Relaxed structures from a DFT study of CHCHCHCCH adsorbed on Ni/Si-terminated NiSi(010) (axes b < a < c)

They can include metastable forms and reference structures, such as a clean host or a free molecule. Learned potentials proposed many of the starting structures, and made any amorphous part.

A slab (C5H4Ni40Si40), relaxed in rev-vdW-DF2 with the first 32 atoms held:
89
Lattice="11.2008 0 0 -5.6004 10.3126 0 0 0 22.5" pbc="T T F"
Ni 1.742 0.04 6
Ni 7.342 0.04 6
Si -0.473 0.931 6
Si 5.128 0.931 6
Ni 1.058 2.618 6
Ni 6.659 2.618 6
Si 3.273 3.509 6
Si 8.873 3.509 6
Ni 1.742 5.196 6
Ni 7.343 5.196 6
Si -0.473 6.087 6
Si 5.128 6.087 6
Ni 1.058 7.774 6
Ni 6.659 7.774 6
Si -2.328 8.666 6
Si 3.273 8.666 6
Si 2.328 1.647 7.682
Si 7.928 1.647 7.682
Ni -1.058 2.538 7.682
Ni 4.542 2.538 7.682
Si 0.473 4.225 7.682
Si 6.073 4.225 7.682
Ni -1.742 5.117 7.682
Ni 3.858 5.117 7.682
Si -3.273 6.803 7.682
Si 2.328 6.803 7.682
Ni -1.058 7.695 7.682
Ni 4.542 7.695 7.682
Si 0.473 9.382 7.682
Si 6.073 9.382 7.682
Ni -1.742 10.273 7.682
Ni 3.858 10.273 7.682
Ni 1.742 0.036 9.341
Si -0.464 0.924 9.341
Si 5.16 0.94 9.315
Ni 1.057 2.619 9.333
Si 8.863 3.513 9.345
Si -0.457 6.096 9.335
Ni 1.055 7.795 9.342
Si -2.354 8.635 9.324
Ni 7.342 0.046 9.397
Ni 6.653 2.631 9.363
Si 3.275 3.52 9.373
Ni 1.746 5.219 9.391
Ni 7.344 5.209 9.361
Si 5.137 6.119 9.354
Ni 6.658 7.798 9.399
Si 3.269 8.675 9.359
Ni -1.717 10.238 10.895
Si 2.335 1.613 11.001
Si 7.957 1.657 11.034
Ni -1.069 2.511 11.009
Si 0.441 4.175 10.999
Si 6.033 4.209 11.023
Ni -1.733 5.112 11.009
Ni 3.885 5.178 11.019
Ni -1.078 7.693 11.011
Ni 3.887 10.283 11.046
Ni 4.52 2.488 11.053
Si -3.22 6.817 11.052
Si 2.31 6.882 11.072
Ni 4.518 7.75 11.071
Si 0.447 9.348 11.066
Si -5.116 9.422 11.07
Ni 1.764 5.208 12.433
Ni 7.308 0.11 12.549
Ni 7.352 5.207 12.52
Ni 1.78 0.075 12.648
Ni 6.645 2.645 12.554
Ni 1.087 2.652 12.552
Si 3.221 3.537 12.6
Si -0.356 5.988 12.581
Si 5.296 6.142 12.599
Ni 6.777 7.871 12.565
Si -0.379 0.921 12.705
Si 5.155 0.901 12.691
Si 8.788 3.465 12.661
Ni 1.003 7.831 12.74
Si 3.148 8.692 12.7
Si -2.216 8.743 12.872
C 3.727 0.294 13.846
H 3.018 1.158 13.837
C -0.437 6.84 14.209
C -1.074 8.071 14.27
H 0.064 6.441 15.1
C -1.57 10.187 15.22
C -1.087 8.935 15.422
H 3.892 0.585 16.041
H -0.733 8.584 16.395

A slab (C5H4Ni40Si40), relaxed in rev-vdW-DF2 with the first 32 atoms held:
89
Lattice="11.2008 0 0 -5.6004 10.3126 0 0 0 22.5" pbc="T T F"
Ni 1.742 0.04 6
Ni 7.342 0.04 6
Si -0.473 0.931 6
Si 5.128 0.931 6
Ni 1.058 2.618 6
Ni 6.659 2.618 6
Si 3.273 3.509 6
Si 8.873 3.509 6
Ni 1.742 5.196 6
Ni 7.343 5.196 6
Si -0.473 6.087 6
Si 5.128 6.087 6
Ni 1.058 7.774 6
Ni 6.659 7.774 6
Si -2.328 8.666 6
Si 3.273 8.666 6
Si 2.328 1.647 7.682
Si 7.928 1.647 7.682
Ni -1.058 2.538 7.682
Ni 4.542 2.538 7.682
Si 0.473 4.225 7.682
Si 6.073 4.225 7.682
Ni -1.742 5.117 7.682
Ni 3.858 5.117 7.682
Si -3.273 6.803 7.682
Si 2.328 6.803 7.682
Ni -1.058 7.695 7.682
Ni 4.542 7.695 7.682
Si 0.473 9.382 7.682
Si 6.073 9.382 7.682
Ni -1.742 10.273 7.682
Ni 3.858 10.273 7.682
Ni 7.363 0.066 9.349
Si 5.169 0.903 9.327
Si 3.221 3.536 9.301
Si 5.164 6.071 9.324
Ni 1.053 7.802 9.35
Ni 6.659 7.792 9.324
Si -2.34 8.657 9.336
Si 3.259 8.707 9.322
Ni 1.752 0.057 9.355
Si -0.493 0.948 9.39
Ni 1.054 2.627 9.431
Ni 6.68 2.615 9.37
Si 8.876 3.486 9.377
Ni 1.717 5.216 9.384
Ni 7.352 5.183 9.357
Si -0.484 6.115 9.359
Ni 4.536 2.548 10.817
Ni 4.556 7.72 10.893
Si 2.437 1.62 11.05
Si 6.059 4.204 11.041
Ni -1.772 5.132 11.022
Ni 3.886 5.135 11.002
Si -3.308 6.813 11.007
Si 2.366 6.842 11.003
Ni -1.092 7.702 11.047
Si -5.082 9.388 11.033
Si 0.484 9.406 11.03
Ni -1.683 10.226 10.973
Si 7.858 1.585 11.15
Ni -1.121 2.53 11.125
Si 0.401 4.242 11.064
Ni 3.885 10.282 11.11
Ni 1.139 2.667 12.498
Ni 1.755 5.267 12.532
Ni 1.924 0.011 12.61
Si 3.279 3.537 12.618
Si 8.645 3.546 12.638
Ni 7.244 5.298 12.578
Ni 1.129 7.804 12.596
Ni 6.577 7.812 12.569
Si -0.236 0.892 12.656
Ni 6.479 2.601 12.704
Si -0.419 6.097 12.678
Si 5.059 6.161 12.669
Si 3.362 8.541 12.703
Ni 1.797 10.248 12.746
Si -2.476 8.355 12.846
Si 4.53 0.179 13.114
C 4.676 3.08 13.808
C 5.131 1.761 13.982
C 0.32 9.507 13.973
H 0.274 8.446 14.296
H 5.022 3.837 14.525
C 6.317 1.45 14.742
C 6.712 0.084 14.767
H 6.792 2.189 15.395
H 1.875 10.044 15.466

A slab (C5H4Ni40Si40), relaxed in rev-vdW-DF2 with the first 32 atoms held:
89
Lattice="11.2008 0 0 -5.6004 10.3126 0 0 0 22.5" pbc="T T F"
Ni 1.742 0.04 6
Ni 7.342 0.04 6
Si -0.473 0.931 6
Si 5.128 0.931 6
Ni 1.058 2.618 6
Ni 6.659 2.618 6
Si 3.273 3.509 6
Si 8.873 3.509 6
Ni 1.742 5.196 6
Ni 7.343 5.196 6
Si -0.473 6.087 6
Si 5.128 6.087 6
Ni 1.058 7.774 6
Ni 6.659 7.774 6
Si -2.328 8.666 6
Si 3.273 8.666 6
Si 2.328 1.647 7.682
Si 7.928 1.647 7.682
Ni -1.058 2.538 7.682
Ni 4.542 2.538 7.682
Si 0.473 4.225 7.682
Si 6.073 4.225 7.682
Ni -1.742 5.117 7.682
Ni 3.858 5.117 7.682
Si -3.273 6.803 7.682
Si 2.328 6.803 7.682
Ni -1.058 7.695 7.682
Ni 4.542 7.695 7.682
Si 0.473 9.382 7.682
Si 6.073 9.382 7.682
Ni -1.742 10.273 7.682
Ni 3.858 10.273 7.682
Ni 1.74 0.047 9.348
Si 5.152 0.929 9.327
Ni 1.054 2.614 9.336
Si 8.866 3.5 9.35
Si -0.444 6.073 9.319
Si 5.15 6.131 9.34
Ni 1.059 7.795 9.336
Si -2.361 8.65 9.311
Ni 7.34 0.05 9.401
Si -0.475 0.929 9.352
Ni 6.654 2.624 9.366
Si 3.267 3.509 9.363
Ni 1.746 5.213 9.39
Ni 7.351 5.204 9.354
Ni 6.662 7.811 9.41
Si 3.278 8.693 9.367
Ni -1.061 7.662 10.94
Ni -1.725 10.229 10.938
Si 2.338 1.615 11.017
Ni -1.076 2.507 11.04
Ni 4.519 2.489 11.036
Si 0.438 4.17 11.004
Si 6.022 4.215 11.005
Ni -1.729 5.092 11.009
Ni 3.872 5.189 10.966
Si -3.215 6.788 11.042
Si 7.94 1.646 11.055
Si 2.319 6.895 11.056
Ni 4.52 7.769 11.074
Si 0.428 9.356 11.061
Si -5.087 9.45 11.101
Ni 3.899 10.302 11.088
Ni 1.764 5.226 12.423
Ni 6.607 2.648 12.548
Ni 7.324 5.201 12.521
Ni 6.712 7.825 12.519
Ni 7.239 0.121 12.572
Ni 1.114 2.676 12.562
Si 3.251 3.579 12.571
Si -0.359 6.007 12.582
Si 5.24 6.104 12.599
Ni 1.927 0.1 12.718
Si -0.293 0.923 12.719
Si 5.06 0.929 12.747
Si 8.758 3.469 12.664
Ni 1.009 7.836 12.706
Si -2.317 8.595 12.694
Si 3.125 8.723 12.687
C 3.634 0.64 14.005
H 3.144 1.613 14.171
C -0.477 6.964 14.153
C -1.193 8.162 14.186
H 0.019 6.617 15.069
C -1.806 10.245 15.254
C -1.327 8.968 15.355
H 3.535 0.473 16.172
H -1.075 8.543 16.333

A slab (C5H4Ni40Si40), relaxed in rev-vdW-DF2 with the first 32 atoms held:
89
Lattice="11.2008 0 0 -5.6004 10.3126 0 0 0 22.5" pbc="T T F"
Ni 1.742 0.04 6
Ni 7.342 0.04 6
Si -0.473 0.931 6
Si 5.128 0.931 6
Ni 1.058 2.618 6
Ni 6.659 2.618 6
Si 3.273 3.509 6
Si 8.873 3.509 6
Ni 1.742 5.196 6
Ni 7.343 5.196 6
Si -0.473 6.087 6
Si 5.128 6.087 6
Ni 1.058 7.774 6
Ni 6.659 7.774 6
Si -2.328 8.666 6
Si 3.273 8.666 6
Si 2.328 1.647 7.682
Si 7.928 1.647 7.682
Ni -1.058 2.538 7.682
Ni 4.542 2.538 7.682
Si 0.473 4.225 7.682
Si 6.073 4.225 7.682
Ni -1.742 5.117 7.682
Ni 3.858 5.117 7.682
Si -3.273 6.803 7.682
Si 2.328 6.803 7.682
Ni -1.058 7.695 7.682
Ni 4.542 7.695 7.682
Si 0.473 9.382 7.682
Si 6.073 9.382 7.682
Ni -1.742 10.273 7.682
Ni 3.858 10.273 7.682
Si 5.179 0.926 9.319
Ni 6.682 2.636 9.349
Si 3.263 3.56 9.319
Ni 7.356 5.207 9.334
Si -0.456 6.091 9.333
Ni 1.062 7.782 9.347
Si -2.351 8.674 9.343
Ni 1.716 0.045 9.4
Ni 7.358 0.039 9.383
Si -0.496 0.939 9.362
Ni 1.041 2.628 9.354
Si 8.889 3.494 9.37
Ni 1.741 5.213 9.383
Si 5.118 6.105 9.374
Ni 6.641 7.793 9.365
Si 3.276 8.659 9.369
Si 2.429 1.681 10.92
Ni 4.572 2.571 10.909
Si 0.442 4.194 11.048
Si 6.089 4.258 11.017
Ni -1.731 5.12 10.985
Si -3.263 6.795 11.018
Ni -1.081 7.677 10.986
Si 0.427 9.366 11.026
Ni -1.689 10.288 10.984
Si 7.941 1.648 11.054
Ni -1.067 2.499 11.116
Ni 3.906 5.135 11.092
Si 2.313 6.793 11.07
Ni 4.49 7.699 11.099
Si 6.02 9.387 11.085
Ni 3.83 10.27 11.068
Ni 1.82 0.161 12.54
Ni 1.148 2.559 12.52
Ni 6.683 2.699 12.53
Ni 7.144 0.143 12.587
Ni 1.748 5.158 12.554
Ni 7.366 5.245 12.581
Ni 0.972 7.79 12.58
Ni 6.698 7.827 12.567
Si -2.391 8.675 12.597
Si 3.036 8.719 12.648
Si -0.427 0.887 12.72
Si 3.289 3.458 12.678
Si 8.829 3.536 12.703
Si -0.409 6.003 12.664
Si 5.251 6.095 12.708
Si 4.968 1.149 12.759
C 2.249 1.506 14.003
C 3.661 2.005 13.958
C 10.418 0.757 14.538
H 9.423 0.491 14.909
H 4.083 2.284 14.94
C 1.572 1.395 15.204
C 0.197 1.03 15.451
H 2.16 1.598 16.112
H -0.069 0.975 16.513
